Relaxed structures from a DFT study of one Ne atom on free-standing monolayer 1H-MoS2 with one Mo vacancy

They can include metastable forms, forms that only their symmetry keeps from distorting, and reference structures, such as a clean host or a free molecule. Many lattices were held, and may come from another functional. Learned potentials proposed many of the starting structures, and made any amorphous part.

A sheet (26 Mo, 1 Ne and 54 S atoms), relaxed in r2SCAN+rVV10:
81
Lattice="14.2902 8.2505 0 -14.2902 8.2505 0 0 0 17" pbc="T T F"
S -3.137 1.811 5.432
S 3.137 1.81 5.433
S 0 1.914 5.41
S -7.919 4.571 5.418
S -4.751 4.572 5.422
S -1.591 4.616 5.429
S 1.591 4.615 5.428
S 4.752 4.571 5.421
S 7.92 4.571 5.416
S -12.631 7.291 5.41
S -9.496 7.319 5.43
S -6.341 7.322 5.422
S -3.172 7.346 5.421
S 3.172 7.347 5.421
S 6.341 7.322 5.421
S 9.497 7.319 5.428
S 12.631 7.292 5.407
S 0 7.355 5.417
S -7.955 10.078 5.421
S -4.778 10.079 5.421
S -1.584 10.099 5.42
S 1.585 10.099 5.421
S 4.778 10.079 5.422
S 7.955 10.078 5.421
S -3.203 12.813 5.427
S 3.204 12.814 5.429
S 0.001 12.877 5.431
Mo -4.74 2.736 6.982
Mo 4.741 2.736 6.982
Mo -1.544 2.769 6.981
Mo 1.543 2.769 6.982
Mo -9.498 5.483 6.983
Mo -6.339 5.487 6.983
Mo -3.182 5.517 6.982
Mo 0 5.532 6.982
Mo 3.182 5.516 6.981
Mo 6.34 5.487 6.981
Mo 9.499 5.483 6.98
Mo -11.12 8.2 6.983
Mo -7.921 8.246 6.982
Mo -4.763 8.25 6.982
Mo 4.764 8.249 6.982
Mo 7.921 8.246 6.981
Mo 11.12 8.201 6.981
Mo -1.583 8.266 6.981
Mo 1.583 8.266 6.981
Mo -6.368 10.996 6.981
Mo -3.187 10.986 6.981
Mo 0 11.026 6.981
Mo 3.188 10.985 6.982
Mo 6.368 10.996 6.983
Mo -1.627 13.778 6.979
Mo 1.628 13.778 6.982
S -3.136 1.809 8.531
S 3.137 1.81 8.532
S -7.919 4.571 8.548
S -4.751 4.571 8.544
S -1.591 4.616 8.535
S 1.591 4.616 8.535
S 4.752 4.571 8.542
S 7.92 4.572 8.546
S -9.496 7.319 8.536
S -6.34 7.323 8.543
S -3.171 7.347 8.543
S 3.172 7.347 8.542
S 6.341 7.322 8.542
S 9.498 7.318 8.534
S 0 7.355 8.546
S -7.954 10.078 8.543
S -4.777 10.08 8.542
S -1.584 10.099 8.542
S 1.584 10.099 8.542
S 4.778 10.079 8.543
S 7.956 10.077 8.543
S -3.202 12.814 8.533
S 3.202 12.813 8.535
S 0 12.878 8.53
S 0 1.915 8.554
S -12.632 7.291 8.555
S -1.657 15.543 8.551
Ne -0.716 0.452 11.593

A sheet (26 Mo, 1 Ne and 54 S atoms), relaxed in r2SCAN+rVV10:
81
Lattice="14.2902 8.2505 0 -14.2902 8.2505 0 0 0 17" pbc="T T F"
S -3.138 1.812 5.487
S 3.137 1.812 5.487
S -0.001 1.916 5.464
S -7.92 4.573 5.472
S -4.752 4.573 5.476
S -1.592 4.618 5.483
S 1.591 4.618 5.483
S 4.751 4.573 5.476
S 7.919 4.573 5.473
S -12.633 7.293 5.464
S -9.497 7.32 5.484
S -6.341 7.324 5.476
S -3.173 7.348 5.476
S 3.171 7.349 5.476
S 6.34 7.324 5.476
S 9.495 7.32 5.483
S 12.631 7.293 5.464
S -0.001 7.357 5.473
S -7.955 10.079 5.476
S -4.778 10.08 5.476
S -1.585 10.1 5.476
S 1.584 10.1 5.476
S 4.777 10.08 5.476
S 7.954 10.079 5.476
S -3.204 12.815 5.483
S 3.202 12.815 5.484
S -0.001 12.879 5.487
Mo -4.741 2.737 7.036
Mo 4.74 2.737 7.037
Mo -1.543 2.771 7.035
Mo 1.542 2.771 7.036
Mo -9.499 5.484 7.037
Mo -6.34 5.488 7.037
Mo -3.183 5.518 7.037
Mo -0.001 5.534 7.037
Mo 3.182 5.518 7.037
Mo 6.339 5.488 7.037
Mo 9.498 5.484 7.037
Mo -11.121 8.202 7.036
Mo -7.921 8.248 7.037
Mo 7.92 8.248 7.037
Mo 11.119 8.202 7.035
Mo -4.764 8.251 7.037
Mo -1.583 8.267 7.037
Mo 1.582 8.267 7.037
Mo 4.763 8.251 7.037
Mo -6.369 10.997 7.037
Mo -3.188 10.987 7.037
Mo -0.001 11.027 7.037
Mo 3.187 10.987 7.037
Mo 6.367 10.997 7.037
Mo -1.628 13.78 7.036
Mo 1.627 13.78 7.036
S -3.137 1.811 8.585
S 3.136 1.811 8.585
S -0.001 1.917 8.609
S -7.92 4.573 8.602
S -4.752 4.572 8.598
S -1.592 4.617 8.59
S 1.59 4.617 8.59
S 4.751 4.573 8.598
S 7.919 4.573 8.602
S -12.631 7.292 8.61
S -9.498 7.32 8.59
S -6.342 7.324 8.598
S -3.172 7.348 8.598
S 3.171 7.348 8.598
S 6.34 7.324 8.598
S 9.496 7.32 8.589
S 12.63 7.292 8.609
S -0.001 7.356 8.602
S -7.956 10.079 8.598
S -4.778 10.08 8.598
S -1.585 10.1 8.598
S 1.583 10.101 8.598
S 4.777 10.081 8.598
S 7.954 10.079 8.598
S -3.203 12.815 8.59
S 3.202 12.815 8.59
S -0.001 12.879 8.585
Ne -14.263 8.238 11.536

A sheet (26 Mo, 1 Ne and 54 S atoms), relaxed in r2SCAN+rVV10:
81
Lattice="14.2902 8.2505 0 -14.2902 8.2505 0 0 0 17" pbc="T T F"
S 0 2.101 6.873
S -7.891 4.556 6.93
S -4.739 4.565 6.937
S 4.739 4.565 6.936
S 7.891 4.556 6.93
S -1.599 4.674 6.942
S 1.599 4.674 6.941
S -12.471 7.2 6.874
S 12.471 7.2 6.874
S -9.443 7.298 6.942
S -6.325 7.313 6.935
S 6.325 7.313 6.935
S 9.443 7.298 6.942
S -3.171 7.367 6.935
S 0 7.39 6.93
S 3.171 7.367 6.935
S -7.967 10.071 6.937
S -4.794 10.072 6.935
S -1.584 10.115 6.937
S 1.584 10.115 6.937
S 4.794 10.072 6.935
S 7.967 10.071 6.937
S -3.248 12.78 6.942
S 3.248 12.78 6.942
S -3.117 1.8 6.964
S 3.118 1.8 6.964
S 0 12.901 6.965
Ne 0 0 8.502
Mo -4.73 2.731 8.499
Mo 4.731 2.731 8.499
Mo -1.544 2.846 8.499
Mo 1.544 2.846 8.499
Mo -9.459 5.461 8.5
Mo -6.322 5.478 8.499
Mo -3.186 5.543 8.499
Mo 3.186 5.543 8.499
Mo 6.322 5.478 8.499
Mo 9.459 5.461 8.499
Mo 0 5.579 8.499
Mo -11.054 8.165 8.5
Mo -7.897 8.238 8.499
Mo 7.897 8.238 8.499
Mo 11.054 8.165 8.5
Mo -4.764 8.25 8.499
Mo -1.583 8.287 8.499
Mo 1.583 8.287 8.499
Mo 4.763 8.25 8.499
Mo -6.385 10.986 8.499
Mo -3.207 10.971 8.499
Mo 0 11.039 8.5
Mo 3.207 10.971 8.499
Mo 6.385 10.987 8.499
Mo -1.692 13.741 8.5
Mo 1.692 13.741 8.5
S -3.117 1.8 10.035
S 3.118 1.8 10.034
S 0 12.901 10.035
S 0 2.102 10.126
S -7.891 4.556 10.069
S -4.738 4.565 10.062
S 4.738 4.566 10.061
S 7.891 4.556 10.068
S -1.598 4.674 10.056
S 1.599 4.674 10.056
S -12.47 7.2 10.126
S 12.47 7.199 10.127
S -9.443 7.298 10.057
S -6.325 7.313 10.063
S 6.325 7.313 10.063
S 9.443 7.298 10.057
S -3.171 7.367 10.063
S 0 7.389 10.068
S 3.171 7.367 10.063
S -7.967 10.072 10.062
S -4.795 10.072 10.063
S -1.585 10.114 10.062
S 1.585 10.114 10.062
S 4.794 10.071 10.063
S 7.967 10.071 10.062
S -3.249 12.779 10.057
S 3.249 12.779 10.057

A sheet (26 Mo, 1 Ne and 54 S atoms), relaxed in r2SCAN+rVV10:
81
Lattice="14.2902 8.2505 0 -14.2902 8.2505 0 0 0 17" pbc="T T F"
Ne -0.13 0.08 5.468
S -3.135 1.81 8.411
S 3.137 1.81 8.411
S 0.001 1.917 8.386
S -7.919 4.572 8.396
S -4.75 4.572 8.399
S -1.59 4.616 8.407
S 1.592 4.616 8.407
S 4.752 4.572 8.399
S 7.921 4.572 8.395
S -12.629 7.291 8.386
S -9.496 7.319 8.407
S -6.34 7.323 8.399
S -3.171 7.348 8.399
S 3.173 7.348 8.399
S 6.342 7.323 8.399
S 9.497 7.319 8.407
S 12.631 7.291 8.387
S 0.001 7.355 8.395
S -7.954 10.078 8.399
S -4.777 10.08 8.399
S -1.583 10.1 8.399
S 1.585 10.1 8.399
S 4.778 10.08 8.399
S 7.956 10.078 8.399
S -3.202 12.814 8.407
S 3.204 12.814 8.407
S 0.001 12.879 8.411
Mo -4.739 2.736 9.96
Mo 4.741 2.736 9.96
Mo -1.542 2.77 9.96
Mo 1.543 2.769 9.96
Mo -9.498 5.483 9.96
Mo -6.339 5.487 9.96
Mo -3.182 5.518 9.96
Mo 0.001 5.532 9.96
Mo 3.183 5.517 9.96
Mo 6.34 5.487 9.96
Mo 9.499 5.483 9.96
Mo -11.119 8.201 9.96
Mo -7.92 8.247 9.96
Mo -4.763 8.25 9.96
Mo 4.764 8.25 9.96
Mo 7.921 8.247 9.96
Mo 11.121 8.2 9.96
Mo -1.582 8.267 9.96
Mo 1.583 8.266 9.96
Mo -6.367 10.996 9.96
Mo -3.186 10.986 9.96
Mo 0.001 11.027 9.96
Mo 3.188 10.986 9.96
Mo 6.369 10.996 9.96
Mo -1.627 13.779 9.96
Mo 1.629 13.779 9.96
S -3.136 1.81 11.509
S 3.138 1.811 11.509
S 0.001 1.915 11.532
S -7.919 4.572 11.525
S -4.75 4.572 11.521
S -1.59 4.617 11.513
S 1.592 4.616 11.513
S 4.752 4.572 11.521
S 7.921 4.572 11.524
S -12.631 7.293 11.532
S -9.495 7.319 11.513
S -6.34 7.323 11.52
S -3.171 7.348 11.52
S 3.173 7.348 11.52
S 6.342 7.323 11.52
S 9.497 7.319 11.513
S 12.633 7.292 11.532
S 0.001 7.356 11.524
S -7.954 10.079 11.521
S -4.777 10.08 11.52
S -1.583 10.099 11.521
S 1.585 10.099 11.521
S 4.779 10.079 11.52
S 7.956 10.078 11.521
S -3.202 12.814 11.513
S 3.204 12.814 11.514
S 0.001 12.878 11.509
